Relaxed crystal structures

Ba3Ga4O9 (P-1), relaxed in r2SCAN:
{"group": "P-1", "cell": {"a": 7.036, "b": 8.292, "c": 9.959, "alpha": 85.29, "beta": 73.96, "gamma": 73.74}, "sites": [["Ba", "2i", 0.053, 0.0558, 0.1884], ["Ba", "2i", 0.1789, 0.5629, 0.1584], ["Ba", "2i", 0.2962, 0.2181, 0.4654], ["Ga", "2i", 0.2592, 0.7321, 0.433], ["Ga", "2i", 0.3325, 0.5581, 0.7288], ["Ga", "2i", 0.407, 0.1803, 0.8032], ["Ga", "2i", 0.4356, 0.8171, 0.9127], ["O", "2i", 0.0348, 0.7996, 0.3651], ["O", "2i", 0.1925, 0.7173, 0.6246], ["O", "2i", 0.2211, 0.3786, 0.7754], ["O", "2i", 0.2638, 0.0286, 0.8887], ["O", "2i", 0.2846, 0.6718, 0.8927], ["O", "2i", 0.3048, 0.235, 0.1973], ["O", "2i", 0.3912, 0.5146, 0.361], ["O", "2i", 0.4122, 0.7927, 0.1027], ["O", "2i", 0.428, 0.8799, 0.3788]]}

Sr3Ga2O6 (P1), relaxed in r2SCAN:
{"group": "P1", "cell": {"a": 8.104, "b": 8.149, "c": 8.102, "alpha": 89.59, "beta": 90.39, "gamma": 90.23}, "sites": [["Sr", "1a", 0, 0, 0], ["Sr", "1a", 0.2344, 0.2537, 0.2263], ["Sr", "1a", 0.7453, 0.7595, 0.7389], ["Sr", "1a", 0.4768, 0.5491, 0.0145], ["Sr", "1a", 0.0035, 0.4885, 0.5129], ["Sr", "1a", 0.53, 0.0385, 0.4574], ["Sr", "1a", 0.0164, -0.0049, 0.5237], ["Sr", "1a", 0.5188, 0.0251, -0.0292], ["Sr", "1a", -0.0164, 0.5305, 0.0011], ["Ga", "1a", 0.7311, 0.2602, 0.7013], ["Ga", "1a", 0.7147, 0.7419, 0.2585], ["Ga", "1a", 0.2536, 0.7113, 0.7278], ["Ga", "1a", 0.2723, 0.7555, 0.2868], ["Ga", "1a", 0.2865, 0.2801, 0.7384], ["Ga", "1a", 0.7538, 0.3022, 0.2657], ["O", "1a", 0.7924, 0.2244, 0.4798], ["O", "1a", 0.491, 0.7976, 0.2269], ["O", "1a", 0.2432, 0.4938, 0.8052], ["O", "1a", 0.2176, 0.7195, 0.5039], ["O", "1a", 0.5055, 0.2255, 0.7057], ["O", "1a", 0.7791, 0.5273, 0.2849], ["O", "1a", 0.8062, 0.4625, 0.7585], ["O", "1a", 0.7661, 0.8463, 0.4488], ["O", "1a", 0.4524, 0.7809, 0.8062], ["O", "1a", 0.2253, 0.5606, 0.1836], ["O", "1a", 0.1873, 0.2459, 0.5362], ["O", "1a", 0.5463, 0.2322, 0.2032], ["O", "1a", 0.7892, 0.0614, 0.7892], ["O", "1a", 0.7789, 0.7769, 0.0447], ["O", "1a", 0.05, 0.7866, 0.7863], ["O", "1a", 0.1785, 0.9572, 0.2561], ["O", "1a", 0.2474, 0.1637, 0.9281], ["O", "1a", 0.9388, 0.2584, 0.149]]}
